Relaxed structures from a DFT study of O on S's site in free-standing monolayer GaS

They can include metastable forms and reference structures, such as a clean host or a free molecule. Learned potentials proposed many of the starting structures, and made any amorphous part.

A slab (Ga72OS71, charge +2), relaxed in r2SCAN+rVV10:
144
Lattice="21.4627 0 0 -10.7314 18.5873 0 0 0 21" pbc="T T F"
S -0.046 2.092 8.039
S 3.54 2.085 8.126
S 17.829 2.069 8.111
S -1.82 5.211 8.11
S -5.347 17.544 8.144
S -8.978 17.577 8.127
S 7.169 2.061 8.172
S 10.72 2.072 8.205
S 14.28 2.073 8.189
S 1.766 5.178 8.152
S 5.357 5.193 8.185
S 8.933 5.175 8.218
S 12.5 5.174 8.207
S 16.069 5.18 8.18
S -3.597 8.283 8.189
S -0.011 8.281 8.181
S 3.569 8.263 8.215
S 7.145 8.269 8.233
S 10.715 8.271 8.226
S 14.289 8.274 8.206
S -5.376 11.366 8.205
S -1.794 11.368 8.199
S 1.787 11.363 8.209
S 5.363 11.361 8.229
S 8.932 11.364 8.232
S 12.505 11.362 8.218
S -7.143 14.447 8.172
S -3.573 14.455 8.194
S 0 14.457 8.205
S 3.573 14.457 8.209
S 7.148 14.463 8.215
S 10.702 14.45 8.186
S -1.785 17.553 8.194
S 1.778 17.555 8.2
S 5.343 17.554 8.182
S 8.918 17.567 8.151
Ga 3.578 0 9.09
Ga 5.348 3.098 9.111
Ga 19.612 3.134 9.133
Ga -8.951 15.505 9.112
Ga 17.851 0.027 9.226
Ga 21.41 0.07 9.163
Ga 1.702 3.108 9.163
Ga 16.074 3.11 9.241
Ga -0.04 6.213 9.226
Ga 17.864 6.21 9.241
Ga -5.352 15.48 9.243
Ga -3.562 18.581 9.243
Ga 10.736 0.003 9.276
Ga 14.295 0.009 9.267
Ga 8.954 3.112 9.273
Ga 12.513 3.11 9.279
Ga 3.539 6.199 9.256
Ga 7.155 6.21 9.288
Ga 10.73 6.207 9.295
Ga 14.293 6.205 9.275
Ga -1.802 9.301 9.267
Ga 1.77 9.302 9.279
Ga 5.35 9.3 9.302
Ga 8.935 9.299 9.309
Ga 12.51 9.29 9.295
Ga 16.083 9.294 9.278
Ga -3.577 12.386 9.275
Ga -0.003 12.392 9.283
Ga 3.567 12.398 9.294
Ga 7.141 12.402 9.303
Ga 10.72 12.385 9.288
Ga 14.302 12.375 9.273
Ga -1.779 15.484 9.274
Ga 1.787 15.492 9.283
Ga 5.349 15.501 9.279
Ga 8.922 15.522 9.257
Ga 5.653 3.244 11.534
Ga 12.538 15.169 11.535
Ga -7.027 18.515 11.512
Ga -0.124 0.331 11.593
Ga 1.441 3.039 11.594
Ga 19.656 3.109 11.571
Ga 10.741 0.001 11.714
Ga 14.308 0.012 11.707
Ga 17.865 0.037 11.671
Ga 8.986 3.117 11.72
Ga 12.529 3.11 11.718
Ga 16.101 3.112 11.684
Ga 3.513 6.138 11.692
Ga -0.042 6.195 11.671
Ga 7.169 6.215 11.736
Ga 10.737 6.206 11.736
Ga 14.301 6.2 11.715
Ga 17.876 6.186 11.684
Ga -1.798 9.288 11.706
Ga 1.772 9.284 11.717
Ga 5.34 9.285 11.74
Ga 8.937 9.298 11.749
Ga 12.514 9.284 11.736
Ga 16.092 9.28 11.718
Ga 14.314 12.345 11.72
Ga -3.572 12.383 11.714
Ga 0.001 12.386 11.722
Ga 3.571 12.396 11.732
Ga 7.149 12.419 11.74
Ga 10.722 12.37 11.736
Ga -5.346 15.474 11.684
Ga -1.778 15.484 11.713
Ga 1.794 15.492 11.723
Ga 5.366 15.51 11.718
Ga 8.961 15.575 11.692
Ga -3.554 18.578 11.684
O -0.192 2.177 12.085
S 17.928 2.09 12.737
S 1.711 5.04 12.74
S -1.788 5.115 12.738
S 9.01 17.684 12.741
S 7.124 2.06 12.786
S 10.731 2.065 12.8
S 14.323 2.076 12.779
S 5.319 5.1 12.788
S 8.934 5.163 12.814
S 12.517 5.167 12.804
S 16.096 5.164 12.772
S -3.579 8.243 12.779
S -0.014 8.233 12.779
S 3.546 8.196 12.785
S 7.134 8.255 12.824
S 10.723 8.266 12.821
S 14.304 8.262 12.804
S 1.785 11.345 12.801
S -5.365 11.36 12.8
S -1.794 11.352 12.793
S 5.363 11.361 12.809
S 8.939 11.38 12.824
S 12.517 11.367 12.813
S -7.164 14.486 12.786
S -3.588 14.464 12.785
S -0.002 14.458 12.796
S 3.587 14.467 12.801
S 7.195 14.517 12.785
S 10.763 14.529 12.788
S -5.385 17.566 12.769
S -1.8 17.561 12.785
S 1.792 17.564 12.793
S 5.383 17.581 12.779
S 2.858 1.637 12.961
S -8.933 18.391 12.961

A slab (Ga72OS71, charge +2), relaxed in r2SCAN+rVV10:
144
Lattice="21.4627 0 0 -10.7314 18.5873 0 0 0 21" pbc="T T F"
S -0.001 2.066 8.09
S 3.584 2.055 8.23
S 17.88 2.07 8.228
S -1.796 5.169 8.221
S -5.352 17.548 8.243
S -8.932 17.554 8.226
S 7.156 2.06 8.311
S 10.733 2.066 8.328
S 14.312 2.073 8.31
S 1.785 5.168 8.261
S 5.373 5.164 8.327
S 8.951 5.169 8.323
S 12.522 5.17 8.299
S 16.094 5.168 8.265
S -3.579 8.255 8.301
S -0.001 8.277 8.283
S 3.583 8.271 8.322
S 7.161 8.27 8.304
S 10.731 8.261 8.295
S 14.305 8.256 8.303
S -5.363 11.356 8.339
S -1.784 11.367 8.299
S 1.792 11.371 8.282
S 5.367 11.361 8.284
S 8.939 11.352 8.299
S 12.517 11.35 8.331
S 3.57 14.448 8.282
S 7.151 14.447 8.308
S -7.15 14.461 8.319
S -3.569 14.46 8.286
S -0.001 14.457 8.275
S 10.732 14.452 8.316
S -1.787 17.549 8.281
S 1.781 17.547 8.305
S 5.354 17.546 8.291
S 8.94 17.554 8.253
Ga 0.013 0.05 9.245
Ga -1.749 3.081 9.248
Ga 1.75 3.059 9.245
Ga 14.301 0 9.349
Ga 17.886 0.017 9.306
Ga 5.343 3.074 9.341
Ga 16.124 3.11 9.34
Ga -0.022 6.194 9.308
Ga 3.559 6.191 9.339
Ga 17.893 6.172 9.342
Ga -8.943 15.523 9.341
Ga 8.937 15.506 9.34
Ga -7.142 18.578 9.31
Ga 8.938 3.099 9.372
Ga 12.528 3.114 9.372
Ga 7.166 6.213 9.371
Ga 10.747 6.207 9.382
Ga 14.32 6.187 9.371
Ga -1.792 9.3 9.352
Ga 1.78 9.317 9.352
Ga 5.38 9.312 9.374
Ga 8.954 9.292 9.383
Ga 12.517 9.272 9.382
Ga 16.095 9.273 9.372
Ga -7.158 12.396 9.372
Ga -3.561 12.408 9.366
Ga 0.01 12.405 9.364
Ga 3.581 12.389 9.368
Ga 7.149 12.377 9.374
Ga 10.716 12.381 9.371
Ga -5.344 15.508 9.353
Ga -1.778 15.487 9.365
Ga 1.782 15.471 9.364
Ga 5.35 15.477 9.351
Ga -3.58 18.563 9.353
Ga -0.012 18.572 9.366
Ga 17.896 0.022 11.748
Ga 0.011 0.198 11.688
Ga -1.619 3.005 11.688
Ga 1.622 2.988 11.689
Ga -0.021 6.182 11.75
Ga -7.155 18.585 11.748
Ga 14.31 0.003 11.794
Ga 5.296 3.073 11.786
Ga 8.925 3.098 11.816
Ga 12.54 3.112 11.814
Ga 16.171 3.108 11.781
Ga 17.918 6.132 11.782
Ga 3.535 6.152 11.787
Ga 7.157 6.208 11.814
Ga 10.747 6.205 11.822
Ga 14.33 6.182 11.81
Ga -1.79 9.29 11.794
Ga 1.778 9.308 11.794
Ga 5.372 9.302 11.814
Ga 8.952 9.294 11.822
Ga 12.519 9.273 11.823
Ga 16.103 9.262 11.816
Ga -7.164 12.408 11.818
Ga -3.563 12.407 11.809
Ga 0.01 12.402 11.803
Ga 3.582 12.389 11.805
Ga 7.154 12.389 11.813
Ga 10.716 12.392 11.813
Ga -5.353 15.516 11.794
Ga -1.781 15.489 11.803
Ga 1.785 15.473 11.803
Ga 5.357 15.483 11.793
Ga 8.958 15.546 11.785
Ga -8.966 15.565 11.786
Ga -3.591 18.567 11.793
Ga -0.012 18.574 11.807
O -0.001 2.065 12.22
S 3.459 2.057 12.809
S 7.108 2.058 12.841
S 14.359 2.072 12.837
S 18.003 2.07 12.808
S -1.734 5.06 12.816
S 1.725 5.064 12.777
S 5.342 5.147 12.824
S -3.554 8.214 12.849
S -0.001 8.237 12.834
S 3.558 8.232 12.829
S -5.361 11.357 12.843
S -7.173 14.503 12.833
S 7.173 14.488 12.841
S 10.731 14.487 12.834
S 5.388 17.565 12.823
S -8.996 17.662 12.812
S 9 17.658 12.784
S 10.733 2.064 12.852
S 16.125 5.149 12.882
S 8.94 5.164 12.871
S 12.534 5.165 12.893
S 14.315 8.248 12.889
S 7.151 8.263 12.889
S 10.731 8.261 12.91
S -1.783 11.354 12.863
S 1.791 11.358 12.88
S 5.364 11.363 12.897
S 8.939 11.364 12.894
S 12.515 11.362 12.863
S -3.581 14.468 12.876
S -0.001 14.457 12.892
S 3.581 14.456 12.878
S -5.389 17.57 12.874
S -1.8 17.555 12.881
S 1.794 17.553 12.855

A slab (Ga72OS71), relaxed in r2SCAN+rVV10:
144
Lattice="21.4627 0 0 -10.7314 18.5873 0 0 0 21" pbc="T T F"
S 0 2.065 8.118
S 3.584 2.063 8.239
S 17.879 2.06 8.248
S -1.79 5.168 8.239
S 1.79 5.169 8.237
S -8.939 17.551 8.241
S 8.936 17.551 8.246
S 7.154 2.068 8.289
S 10.733 2.067 8.301
S 14.311 2.066 8.298
S 5.368 5.163 8.28
S 8.944 5.163 8.297
S 12.521 5.162 8.299
S 16.096 5.161 8.284
S -3.578 8.257 8.286
S 0.001 8.271 8.258
S 3.579 8.259 8.287
S 7.155 8.261 8.295
S 10.731 8.26 8.299
S 14.308 8.259 8.294
S -5.368 11.357 8.291
S -1.789 11.362 8.282
S 1.791 11.362 8.285
S 5.369 11.359 8.299
S 8.942 11.36 8.297
S 12.518 11.359 8.294
S -7.158 14.458 8.286
S -3.575 14.455 8.282
S 0.002 14.458 8.291
S 3.577 14.456 8.292
S 7.157 14.459 8.296
S 10.73 14.457 8.283
S 5.357 17.55 8.274
S -5.356 17.55 8.261
S -1.785 17.556 8.287
S 1.788 17.555 8.293
Ga -0.001 0.04 9.267
Ga 3.579 -0.001 9.319
Ga 17.884 -0.002 9.332
Ga -1.754 3.078 9.267
Ga 1.755 3.079 9.262
Ga 5.351 3.094 9.346
Ga -3.566 6.183 9.347
Ga 0.001 6.198 9.316
Ga 3.567 6.184 9.345
Ga -1.784 9.293 9.348
Ga -8.948 15.505 9.347
Ga -5.364 15.493 9.35
Ga 10.732 -0.001 9.369
Ga 8.939 3.096 9.37
Ga 12.525 3.097 9.374
Ga 16.114 3.094 9.355
Ga 7.151 6.193 9.364
Ga 10.732 6.194 9.372
Ga 14.313 6.193 9.366
Ga -5.363 9.29 9.363
Ga 1.785 9.293 9.35
Ga 5.364 9.291 9.367
Ga 8.942 9.294 9.37
Ga 12.521 9.294 9.369
Ga -7.155 12.395 9.363
Ga -3.576 12.392 9.359
Ga 0 12.391 9.36
Ga 3.577 12.392 9.367
Ga 7.156 12.396 9.372
Ga 10.731 12.396 9.365
Ga -1.789 15.49 9.361
Ga 1.79 15.49 9.368
Ga 5.364 15.493 9.363
Ga 8.948 15.506 9.353
Ga -3.579 18.585 9.353
Ga 3.579 18.584 9.365
Ga -0.001 0.196 11.707
Ga -1.619 3 11.707
Ga 1.623 3.002 11.703
Ga 3.568 0.006 11.756
Ga 7.142 0.001 11.79
Ga 10.731 0 11.806
Ga 14.32 0.001 11.802
Ga 17.896 0.005 11.769
Ga 5.306 3.093 11.785
Ga 8.927 3.096 11.807
Ga 12.537 3.096 11.812
Ga 16.16 3.093 11.793
Ga -3.541 6.146 11.786
Ga 3.543 6.146 11.783
Ga 0.001 6.186 11.753
Ga 7.142 6.189 11.802
Ga 10.732 6.192 11.809
Ga 14.322 6.189 11.804
Ga -5.355 9.281 11.801
Ga -1.782 9.284 11.786
Ga 1.783 9.284 11.788
Ga 5.356 9.281 11.805
Ga 8.94 9.296 11.808
Ga 12.524 9.296 11.806
Ga -7.16 12.406 11.801
Ga -3.577 12.392 11.796
Ga 0 12.388 11.798
Ga 3.577 12.391 11.804
Ga 7.161 12.407 11.81
Ga 10.732 12.406 11.803
Ga -8.968 15.546 11.786
Ga -5.371 15.499 11.787
Ga -1.792 15.491 11.799
Ga 1.792 15.492 11.806
Ga 5.372 15.499 11.801
Ga 8.97 15.547 11.792
O 0.002 2.067 12.24
S 3.465 2.064 12.816
S 18.001 2.065 12.824
S -1.729 5.068 12.816
S 1.732 5.068 12.814
S -8.997 17.653 12.817
S 9.001 17.653 12.825
S 7.111 2.067 12.86
S 10.731 2.067 12.877
S 14.352 2.068 12.868
S 5.342 5.15 12.866
S 8.934 5.161 12.879
S 12.529 5.163 12.882
S 16.122 5.152 12.87
S -3.556 8.225 12.855
S 0 8.238 12.855
S 3.557 8.223 12.857
S 7.148 8.255 12.878
S 10.732 8.262 12.879
S 14.316 8.257 12.877
S -1.79 11.35 12.866
S 1.788 11.348 12.87
S -5.366 11.358 12.868
S 5.367 11.357 12.875
S 8.946 11.367 12.88
S 12.52 11.367 12.877
S -7.175 14.492 12.856
S -3.586 14.46 12.867
S -0.002 14.456 12.872
S 3.584 14.459 12.877
S 7.179 14.493 12.865
S 10.734 14.483 12.869
S -5.386 17.566 12.857
S -1.798 17.559 12.872
S 1.795 17.559 12.878
S 5.386 17.566 12.87

A slab (Ga72OS71, charge +1, net moment 1 μB), relaxed in r2SCAN+rVV10:
144
Lattice="21.4627 0 0 -10.7314 18.5873 0 0 0 21" pbc="T T F"
S 0.001 2.065 8.1
S 3.588 2.058 8.234
S 17.879 2.066 8.234
S -1.795 5.171 8.228
S 8.938 17.55 8.247
S -8.933 17.552 8.238
S 7.155 2.064 8.301
S 10.731 2.068 8.314
S 14.31 2.071 8.307
S 1.787 5.169 8.253
S 5.373 5.162 8.306
S 8.948 5.165 8.311
S 12.519 5.168 8.301
S 16.092 5.168 8.272
S -3.58 8.257 8.297
S -0.003 8.275 8.28
S 3.581 8.265 8.32
S 7.16 8.265 8.31
S 10.732 8.262 8.303
S 14.306 8.26 8.303
S -5.366 11.357 8.321
S -1.789 11.364 8.299
S 1.79 11.368 8.295
S 5.369 11.362 8.298
S 8.943 11.356 8.298
S 12.519 11.355 8.314
S -7.154 14.459 8.314
S -3.573 14.457 8.298
S -0.001 14.458 8.291
S 3.573 14.453 8.29
S 7.155 14.452 8.3
S 10.732 14.453 8.299
S -5.353 17.55 8.263
S 5.355 17.547 8.284
S -1.787 17.553 8.292
S 1.782 17.552 8.304
Ga -1.749 3.08 9.249
Ga 0.006 0.044 9.254
Ga 17.886 0.007 9.312
Ga 1.757 3.065 9.252
Ga 5.35 3.081 9.349
Ga 16.118 3.106 9.342
Ga -0.014 6.195 9.312
Ga 3.566 6.182 9.344
Ga 17.891 6.179 9.344
Ga -8.948 15.512 9.349
Ga 8.944 15.502 9.346
Ga -7.146 18.583 9.32
Ga 14.305 -0.001 9.357
Ga 8.939 3.098 9.378
Ga 12.521 3.107 9.375
Ga 7.162 6.2 9.372
Ga 10.738 6.201 9.382
Ga 14.314 6.193 9.37
Ga -1.794 9.297 9.359
Ga 1.779 9.307 9.358
Ga 5.377 9.305 9.375
Ga 8.952 9.297 9.382
Ga 12.519 9.286 9.382
Ga 16.096 9.283 9.376
Ga -3.572 12.398 9.373
Ga 0 12.399 9.37
Ga 3.58 12.394 9.372
Ga 7.158 12.388 9.376
Ga 10.726 12.388 9.372
Ga 14.305 12.392 9.377
Ga -5.356 15.501 9.363
Ga -1.784 15.491 9.372
Ga 1.786 15.482 9.37
Ga 5.36 15.483 9.358
Ga -3.578 18.578 9.363
Ga -0.007 18.583 9.373
Ga 0.007 0.195 11.695
Ga -1.621 3.005 11.689
Ga 1.622 2.988 11.694
Ga 3.575 0.003 11.757
Ga 14.315 0.002 11.798
Ga 17.898 0.012 11.752
Ga 5.304 3.079 11.79
Ga 8.926 3.096 11.817
Ga 12.534 3.105 11.815
Ga 16.162 3.103 11.782
Ga -3.547 6.141 11.783
Ga 3.541 6.143 11.788
Ga -0.014 6.181 11.751
Ga 7.154 6.195 11.812
Ga 10.738 6.199 11.821
Ga 14.322 6.188 11.808
Ga -1.791 9.287 11.797
Ga 1.776 9.296 11.798
Ga 5.369 9.295 11.814
Ga 8.95 9.298 11.82
Ga 12.522 9.287 11.82
Ga 16.105 9.272 11.815
Ga -7.163 12.404 11.818
Ga -3.573 12.397 11.812
Ga 0 12.395 11.809
Ga 3.581 12.394 11.81
Ga 7.163 12.4 11.813
Ga 10.726 12.398 11.811
Ga -5.363 15.508 11.802
Ga -1.787 15.492 11.81
Ga 1.789 15.484 11.809
Ga 5.367 15.49 11.797
Ga 8.965 15.543 11.787
Ga -8.969 15.553 11.79
Ga -3.589 18.58 11.801
Ga -0.007 18.585 11.812
O -0.001 2.066 12.225
S 3.462 2.062 12.818
S 14.356 2.071 12.849
S 18.003 2.07 12.803
S -1.735 5.061 12.813
S 1.728 5.062 12.788
S 5.344 5.147 12.848
S -0.003 8.234 12.847
S 3.558 8.226 12.836
S 5.389 17.567 12.843
S -8.997 17.658 12.813
S 9.002 17.656 12.798
S 7.111 2.064 12.863
S 10.732 2.067 12.876
S 8.938 5.162 12.884
S 12.532 5.163 12.89
S 16.122 5.15 12.873
S -3.557 8.217 12.861
S 7.151 8.259 12.883
S 10.733 8.262 12.9
S 14.316 8.252 12.889
S -1.788 11.35 12.875
S -5.365 11.356 12.869
S 1.79 11.354 12.877
S 5.368 11.362 12.888
S 8.944 11.368 12.894
S 12.517 11.365 12.881
S -7.177 14.497 12.85
S -3.583 14.463 12.879
S 0 14.457 12.888
S 3.585 14.46 12.882
S 7.177 14.491 12.858
S 10.731 14.485 12.856
S -5.388 17.569 12.875
S -1.798 17.559 12.885
S 1.795 17.558 12.87

A slab (Ga72OS71), relaxed in HSE06:
144
Lattice="21.5908 0 0 -10.7954 18.6982 0 0 0 21" pbc="T T F"
S 0.001 2.077 8.101
S 3.607 2.075 8.233
S 17.985 2.075 8.232
S -1.801 5.203 8.232
S 1.801 5.202 8.232
S -8.989 17.654 8.234
S 8.99 17.653 8.232
S 7.197 2.08 8.291
S 10.796 2.081 8.302
S 14.394 2.08 8.291
S 5.401 5.196 8.282
S 8.997 5.195 8.306
S 12.594 5.196 8.305
S 16.19 5.196 8.281
S -3.601 8.309 8.291
S 0 8.323 8.26
S 3.601 8.309 8.29
S 7.199 8.31 8.305
S 10.796 8.311 8.312
S 14.393 8.311 8.306
S -5.401 11.425 8.303
S -1.801 11.43 8.288
S 1.801 11.43 8.288
S 5.401 11.425 8.301
S 8.997 11.425 8.305
S 12.594 11.425 8.306
S -7.199 14.542 8.292
S -3.597 14.54 8.289
S 0 14.543 8.292
S 3.597 14.54 8.287
S 7.2 14.542 8.291
S 10.796 14.539 8.282
S -5.387 17.653 8.261
S -1.796 17.66 8.288
S 1.796 17.66 8.288
S 5.387 17.653 8.259
Ga 0 0.04 9.243
Ga -1.763 3.096 9.24
Ga 1.765 3.097 9.242
Ga 3.601 -0.001 9.305
Ga 17.991 -0.002 9.303
Ga 5.382 3.113 9.337
Ga 16.21 3.113 9.335
Ga -3.587 6.221 9.336
Ga 0.001 6.235 9.303
Ga 3.588 6.221 9.335
Ga -1.795 9.349 9.345
Ga 1.796 9.349 9.345
Ga -9.001 15.598 9.337
Ga -5.396 15.586 9.346
Ga 5.396 15.586 9.345
Ga 9.002 15.598 9.336
Ga -3.601 18.695 9.346
Ga 3.601 18.695 9.345
Ga 10.796 -0.001 9.359
Ga 8.993 3.115 9.366
Ga 12.599 3.115 9.366
Ga 7.193 6.23 9.364
Ga 10.796 6.232 9.374
Ga 14.399 6.23 9.364
Ga -5.395 9.347 9.366
Ga 5.395 9.347 9.365
Ga 8.995 9.35 9.374
Ga 12.596 9.35 9.375
Ga -7.198 12.47 9.367
Ga -3.597 12.466 9.359
Ga 0 12.465 9.355
Ga 3.598 12.466 9.358
Ga 7.198 12.469 9.365
Ga 10.796 12.471 9.365
Ga -1.8 15.582 9.355
Ga 1.8 15.582 9.355
Ga 0 0.199 11.706
Ga -1.628 3.018 11.704
Ga 1.627 3.017 11.706
Ga 3.588 0.007 11.767
Ga 7.184 0 11.807
Ga 10.796 0 11.82
Ga 14.407 0 11.806
Ga 18.003 0.005 11.764
Ga 5.335 3.111 11.799
Ga 8.98 3.114 11.828
Ga 12.612 3.114 11.827
Ga 16.256 3.111 11.797
Ga -3.562 6.182 11.798
Ga 0.001 6.22 11.764
Ga 3.562 6.181 11.798
Ga 7.183 6.225 11.826
Ga 10.796 6.229 11.836
Ga 14.408 6.225 11.826
Ga -5.387 9.336 11.828
Ga -1.793 9.338 11.807
Ga 1.793 9.338 11.806
Ga 5.387 9.336 11.827
Ga 8.993 9.351 11.836
Ga 12.598 9.351 11.836
Ga -7.203 12.481 11.828
Ga -3.598 12.466 11.82
Ga 0 12.461 11.817
Ga 3.599 12.465 11.819
Ga 7.203 12.481 11.827
Ga 10.796 12.482 11.826
Ga -9.023 15.639 11.799
Ga -5.404 15.593 11.807
Ga -1.803 15.584 11.817
Ga 1.803 15.584 11.816
Ga 5.405 15.593 11.806
Ga 9.023 15.639 11.798
O 0 2.078 12.219
S 3.482 2.077 12.816
S 18.11 2.076 12.813
S -1.74 5.093 12.814
S 1.74 5.094 12.814
S -9.054 17.761 12.816
S 9.053 17.761 12.815
S 7.151 2.078 12.868
S 10.796 2.078 12.885
S 14.44 2.079 12.866
S 5.37 5.178 12.876
S 8.986 5.19 12.894
S 12.605 5.19 12.894
S 16.221 5.178 12.875
S -3.576 8.27 12.867
S 0 8.283 12.864
S 3.576 8.27 12.866
S 7.189 8.304 12.894
S 10.796 8.31 12.899
S 14.403 8.303 12.894
S -5.398 11.427 12.886
S -1.799 11.416 12.879
S 1.8 11.416 12.878
S 5.398 11.427 12.884
S 8.998 11.437 12.894
S 12.593 11.437 12.895
S -3.607 14.549 12.879
S 0.001 14.543 12.879
S 3.608 14.548 12.878
S -7.22 14.583 12.868
S 7.221 14.583 12.866
S 10.795 14.575 12.876
S -5.421 17.673 12.865
S -1.808 17.665 12.879
S 1.809 17.665 12.878
S 5.422 17.673 12.864

A slab (Ga72OS71, charge -1, net moment 1 μB), relaxed in r2SCAN+rVV10:
144
Lattice="21.4627 0 0 -10.7314 18.5873 0 0 0 21" pbc="T T F"
S 0 2.065 8.142
S 3.582 2.053 8.199
S 17.881 2.054 8.197
S -1.779 5.174 8.197
S 1.781 5.174 8.198
S 5.367 5.164 8.248
S 16.097 5.164 8.246
S 0.001 8.273 8.241
S 10.732 14.456 8.246
S -5.355 17.549 8.241
S 5.356 17.549 8.24
S -8.928 17.557 8.197
S 8.931 17.557 8.196
S 7.151 2.07 8.272
S 10.731 2.067 8.271
S 14.312 2.069 8.27
S 8.942 5.164 8.273
S 12.522 5.164 8.272
S -3.578 8.256 8.271
S 3.579 8.256 8.272
S 7.154 8.26 8.273
S 10.732 8.261 8.279
S 14.309 8.26 8.272
S -5.366 11.358 8.271
S -1.791 11.361 8.262
S 1.792 11.361 8.262
S 5.367 11.358 8.271
S 8.944 11.36 8.272
S 12.519 11.36 8.272
S -7.159 14.458 8.271
S -3.576 14.453 8.262
S 0 14.457 8.272
S 3.577 14.453 8.261
S 7.16 14.457 8.27
S -1.785 17.556 8.262
S 1.785 17.556 8.261
Ga 0.001 0.011 9.264
Ga 3.575 0.002 9.292
Ga 10.732 0 9.34
Ga 17.89 0.002 9.29
Ga -1.778 3.093 9.264
Ga 1.779 3.092 9.265
Ga 5.328 3.095 9.323
Ga 8.94 3.096 9.349
Ga 12.523 3.096 9.347
Ga 16.135 3.095 9.32
Ga -3.554 6.164 9.321
Ga 0 6.192 9.292
Ga 3.555 6.164 9.322
Ga 7.144 6.19 9.34
Ga 10.732 6.191 9.35
Ga 14.319 6.19 9.339
Ga -5.362 9.292 9.347
Ga -1.783 9.292 9.333
Ga 1.783 9.292 9.333
Ga 5.363 9.292 9.348
Ga 8.939 9.296 9.349
Ga 12.524 9.296 9.349
Ga -7.154 12.395 9.347
Ga -3.577 12.392 9.34
Ga 0 12.385 9.339
Ga 3.578 12.392 9.34
Ga 7.155 12.395 9.347
Ga 10.732 12.404 9.338
Ga -8.959 15.525 9.321
Ga -5.364 15.495 9.333
Ga -1.794 15.493 9.339
Ga 1.794 15.493 9.338
Ga 5.365 15.495 9.331
Ga 8.959 15.524 9.32
Ga -3.581 18.584 9.333
Ga 3.582 18.584 9.331
Ga 3.56 0.011 11.734
Ga 17.905 0.011 11.732
Ga 0 0.196 11.698
Ga -1.617 2.999 11.699
Ga 1.619 3 11.7
Ga 0 6.175 11.734
Ga 7.141 0.003 11.768
Ga 10.732 0.002 11.779
Ga 14.323 0.003 11.766
Ga 5.288 3.088 11.757
Ga 8.928 3.091 11.784
Ga 12.535 3.091 11.783
Ga 16.175 3.088 11.755
Ga -3.529 6.132 11.755
Ga 3.53 6.133 11.757
Ga 7.135 6.185 11.779
Ga 10.732 6.19 11.785
Ga 14.328 6.184 11.777
Ga -5.352 9.284 11.783
Ga -1.784 9.28 11.767
Ga 1.785 9.28 11.768
Ga 5.352 9.284 11.784
Ga 8.938 9.297 11.785
Ga 12.525 9.296 11.785
Ga -7.155 12.408 11.783
Ga -3.578 12.391 11.778
Ga 0.001 12.384 11.776
Ga 3.579 12.391 11.778
Ga 7.156 12.408 11.783
Ga 10.732 12.414 11.777
Ga -5.375 15.5 11.767
Ga -1.795 15.493 11.776
Ga 1.796 15.493 11.775
Ga 5.376 15.5 11.766
Ga -8.973 15.563 11.755
Ga 8.974 15.562 11.754
O 0 2.065 12.248
S 3.475 2.064 12.801
S 7.116 2.069 12.834
S 14.348 2.068 12.832
S 17.988 2.065 12.799
S -1.736 5.075 12.8
S 1.737 5.075 12.801
S 5.338 5.147 12.84
S 16.125 5.147 12.838
S -3.56 8.225 12.832
S 0 8.236 12.831
S 3.561 8.226 12.833
S -1.788 11.35 12.846
S 1.79 11.35 12.846
S -7.177 14.489 12.832
S -3.585 14.461 12.846
S 0.001 14.457 12.843
S 3.586 14.462 12.846
S 7.177 14.489 12.832
S 10.732 14.489 12.838
S -8.993 17.644 12.8
S -5.387 17.567 12.831
S -1.796 17.56 12.847
S 1.797 17.56 12.846
S 5.388 17.567 12.83
S 8.994 17.643 12.799
S 10.732 2.066 12.853
S 8.934 5.161 12.853
S 12.53 5.16 12.852
S 7.148 8.254 12.853
S 10.732 8.261 12.858
S 14.316 8.254 12.852
S -5.366 11.359 12.852
S 5.367 11.359 12.852
S 8.946 11.369 12.852
S 12.518 11.369 12.852
